Relaxed structures: Fm-3m Au(100) on Pnma SrH2(011)

12 cells of Au(100) on 2 of SrH2(011), with [010] along [01-1]; the film is strained by +2.5% and +0.1% in the plane and −2.3% along its normal. The learned potential PET-MAD placed the film on the substrate, for up to three pairs of terminations. DFT then relaxed up to 6 Å on each side of the interface, with the rest of the substrate held and the rest of the film rigid, and the same atoms of each slab alone.

The interface (Au72H96Sr48), relaxed in r2SCAN+rVV10:
216
Lattice="0 8.2324 0 -12.638 0 0 0 0 44.8" pbc="T T F"
H -6.802 2.385 6.932
H -0.483 2.385 6.932
H -9 6.491 6.939
H -2.681 6.491 6.939
H -10.445 0.653 7.446
H -4.126 0.653 7.446
H -11.668 4.77 7.443
H -5.349 4.77 7.443
Sr -8.038 0.452 7.66
Sr -1.719 0.452 7.66
Sr -7.755 4.569 7.66
Sr -1.436 4.569 7.66
Sr -11.156 2.668 8.516
Sr -4.837 2.668 8.516
Sr -10.958 6.785 8.517
Sr -4.639 6.785 8.517
H -8.758 2.554 8.641
H -2.439 2.554 8.641
H -7.037 6.673 8.638
H -0.718 6.673 8.638
H -12.601 0.945 9.603
H -6.282 0.945 9.603
H -9.515 5.06 9.597
H -3.196 5.06 9.597
H -9.26 0.003 10.029
H -2.941 0.003 10.029
H -6.54 4.12 10.022
H -0.221 4.12 10.022
H -10.448 2.518 10.861
H -4.129 2.518 10.861
H -11.668 6.633 10.861
H -5.349 6.633 10.861
Sr -8.02 2.261 10.986
Sr -1.701 2.261 10.986
Sr -7.778 6.378 10.986
Sr -1.459 6.378 10.986
Sr -11.125 0.488 11.941
Sr -4.806 0.488 11.941
Sr -10.992 4.605 11.941
Sr -4.673 4.605 11.941
H -7.24 0.221 12.082
H -0.921 0.221 12.082
H -8.558 4.337 12.082
H -2.239 4.337 12.082
H -12.469 2.73 12.927
H -6.15 2.73 12.927
H -9.647 6.846 12.927
H -3.328 6.846 12.927
H -9.31 1.803 13.414
H -2.991 1.803 13.414
H -6.488 5.919 13.414
H -0.169 5.919 13.414
H -11.717 0.196 14.259
H -5.398 0.196 14.259
H -10.399 4.312 14.259
H -4.08 4.312 14.259
Sr -7.965 4.045 14.4
Sr -1.646 4.045 14.4
Sr -7.832 8.161 14.4
Sr -1.513 8.161 14.4
Sr -11.125 2.272 15.332
Sr -4.806 2.272 15.332
Sr -10.992 6.388 15.332
Sr -4.673 6.388 15.332
H -7.24 2.004 15.473
H -0.921 2.004 15.473
H -8.558 6.12 15.473
H -2.239 6.12 15.473
H -9.647 0.397 16.318
H -3.328 0.397 16.318
H -12.469 4.513 16.318
H -6.15 4.513 16.318
H -9.31 3.586 16.805
H -2.991 3.586 16.805
H -6.488 7.702 16.805
H -0.169 7.702 16.805
H -11.717 1.979 17.651
H -5.398 1.979 17.651
H -10.399 6.095 17.651
H -4.08 6.095 17.651
Sr -7.832 1.712 17.791
Sr -1.513 1.712 17.791
Sr -7.965 5.828 17.791
Sr -1.646 5.828 17.791
Sr -11.125 4.055 18.724
Sr -4.806 4.055 18.724
Sr -10.992 8.171 18.724
Sr -4.673 8.171 18.724
H -7.24 3.787 18.864
H -0.921 3.787 18.864
H -8.558 7.904 18.864
H -2.239 7.904 18.864
H -9.647 2.18 19.709
H -3.328 2.18 19.709
H -12.469 6.296 19.709
H -6.15 6.296 19.709
H -6.488 1.253 20.197
H -0.169 1.253 20.197
H -9.31 5.369 20.197
H -2.991 5.369 20.197
H -11.714 3.781 21.029
H -4.083 7.897 21.03
H -5.378 3.767 21.055
H -10.419 7.883 21.055
Sr -7.824 3.497 21.185
Sr -1.506 3.561 21.181
Sr -7.973 7.613 21.185
Sr -1.653 7.677 21.181
Sr -4.67 1.721 22.117
Sr -10.993 1.75 22.099
Sr -11.127 5.837 22.116
Sr -4.804 5.867 22.099
H -8.568 1.462 22.247
H -2.225 1.535 22.238
H -7.229 5.578 22.247
H -0.933 5.652 22.238
H -9.664 3.976 23.112
H -6.132 8.092 23.112
H -3.245 4.023 23.174
H -12.552 8.138 23.174
H -0.158 3.163 23.503
H -3 7.28 23.504
H -6.526 3.052 23.57
H -9.27 7.169 23.571
H -10.424 1.478 24.402
H -3.935 1.522 24.39
H -11.86 5.638 24.39
H -5.371 5.594 24.402
Sr -8.042 1.061 24.574
Sr -1.606 1.437 24.564
Sr -7.753 5.176 24.575
Sr -1.552 5.554 24.564
Sr -4.569 3.557 25.42
Sr -11.224 7.673 25.42
Sr -11.125 3.605 25.451
Sr -4.672 7.721 25.451
H -6.026 1.537 25.685
H -8.663 3.102 25.707
H -9.769 5.651 25.686
H -7.134 7.22 25.707
H -1.975 3.523 25.825
H -1.181 7.639 25.826
H -12.307 1.585 26.057
H -3.488 5.702 26.058
Au -6.235 1.507 27.369
Au -8.768 2.861 27.426
Au -9.559 5.621 27.369
Au -7.03 6.981 27.426
Au -1.375 3.767 27.456
Au -1.783 7.883 27.455
Au -12.034 1.631 27.753
Au -3.763 5.748 27.753
Au -9.577 0.176 27.892
Au -3.502 1.843 27.881
Au -6.223 4.296 27.886
Au -12.293 5.96 27.879
Au -12.21 3.924 29.707
Au -3.582 8.039 29.708
Au -7.67 0.06 29.835
Au -1.495 1.869 29.772
Au -10.054 2.114 29.78
Au -3.688 3.961 29.835
Au -8.122 4.174 29.836
Au -1.66 5.984 29.771
Au -5.739 6.229 29.779
Au -12.104 8.077 29.835
Au -5.756 2.098 29.895
Au -10.037 6.211 29.896
Au -12.098 1.973 31.812
Au -3.638 1.966 31.817
Au -7.921 2.058 31.808
Au -1.577 4.014 31.816
Au -10.096 4.083 31.829
Au -5.832 4.11 31.828
Au -12.155 6.083 31.818
Au -3.693 6.089 31.812
Au -7.871 6.174 31.807
Au -1.577 8.131 31.816
Au -9.96 8.226 31.827
Au -5.696 8.2 31.827
Au -10.003 2.007 33.83
Au -5.79 2.007 33.83
Au -1.577 2.007 33.83
Au -12.109 4.065 33.83
Au -7.896 4.065 33.83
Au -3.684 4.065 33.83
Au -10.003 6.123 33.83
Au -5.79 6.123 33.83
Au -1.577 6.123 33.83
Au -12.109 8.181 33.83
Au -7.896 8.181 33.83
Au -3.684 8.181 33.83
Au -12.114 2.001 35.852
Au -7.901 2.001 35.852
Au -3.689 2.001 35.852
Au -10.008 4.059 35.852
Au -5.795 4.059 35.852
Au -1.582 4.059 35.852
Au -12.114 6.117 35.852
Au -7.901 6.117 35.852
Au -3.689 6.117 35.852
Au -10.008 8.175 35.852
Au -5.795 8.175 35.852
Au -1.582 8.175 35.852
Au -10.006 2.001 37.838
Au -5.794 2.001 37.838
Au -1.581 2.001 37.838
Au -12.113 4.059 37.838
Au -7.9 4.059 37.838
Au -3.687 4.059 37.838
Au -10.006 6.117 37.838
Au -5.794 6.117 37.838
Au -1.581 6.117 37.838
Au -12.113 8.175 37.838
Au -7.9 8.175 37.838
Au -3.687 8.175 37.838

The strained slab of Fm-3m Au(100) alone (Au72), relaxed in r2SCAN+rVV10:
72
Lattice="0 8.2324 0 -12.638 0 0 0 0 23.04" pbc="T T F"
Au -12.105 2.014 6.524
Au -7.892 2.015 6.523
Au -3.678 2.016 6.523
Au -9.997 4.073 6.524
Au -5.785 4.074 6.523
Au -1.572 4.074 6.524
Au -12.105 6.132 6.525
Au -7.894 6.131 6.524
Au -3.681 6.132 6.524
Au -10.001 8.188 6.524
Au -5.788 8.188 6.524
Au -1.575 8.19 6.524
Au -10 2.014 8.509
Au -5.786 2.015 8.508
Au -1.574 2.015 8.51
Au -12.105 4.073 8.509
Au -7.892 4.072 8.51
Au -3.681 4.074 8.509
Au -9.999 6.131 8.51
Au -5.788 6.131 8.51
Au -1.575 6.132 8.508
Au -12.108 8.189 8.511
Au -7.895 8.19 8.509
Au -3.682 8.19 8.509
Au -12.106 2.016 10.505
Au -7.893 2.015 10.505
Au -3.681 2.016 10.505
Au -9.999 4.073 10.505
Au -5.786 4.074 10.505
Au -1.574 4.074 10.505
Au -12.106 6.131 10.505
Au -7.893 6.132 10.505
Au -3.681 6.132 10.505
Au -10 8.19 10.505
Au -5.787 8.19 10.505
Au -1.575 8.19 10.505
Au -10 2.015 12.526
Au -5.787 2.015 12.526
Au -1.574 2.015 12.526
Au -12.106 4.074 12.526
Au -7.893 4.074 12.526
Au -3.681 4.074 12.526
Au -10 6.132 12.526
Au -5.787 6.132 12.526
Au -1.574 6.132 12.526
Au -12.106 8.19 12.526
Au -7.893 8.19 12.526
Au -3.681 8.19 12.526
Au -12.111 2.01 14.549
Au -7.898 2.01 14.549
Au -3.685 2.01 14.549
Au -10.004 4.068 14.549
Au -5.792 4.068 14.549
Au -1.579 4.068 14.549
Au -12.111 6.126 14.549
Au -7.898 6.126 14.549
Au -3.685 6.126 14.549
Au -10.004 8.184 14.549
Au -5.792 8.184 14.549
Au -1.579 8.184 14.549
Au -10.003 2.01 16.535
Au -5.79 2.01 16.535
Au -1.578 2.01 16.535
Au -12.109 4.068 16.535
Au -7.897 4.068 16.535
Au -3.684 4.068 16.535
Au -10.003 6.126 16.535
Au -5.79 6.126 16.535
Au -1.578 6.126 16.535
Au -12.109 8.184 16.535
Au -7.897 8.184 16.535
Au -3.684 8.184 16.535
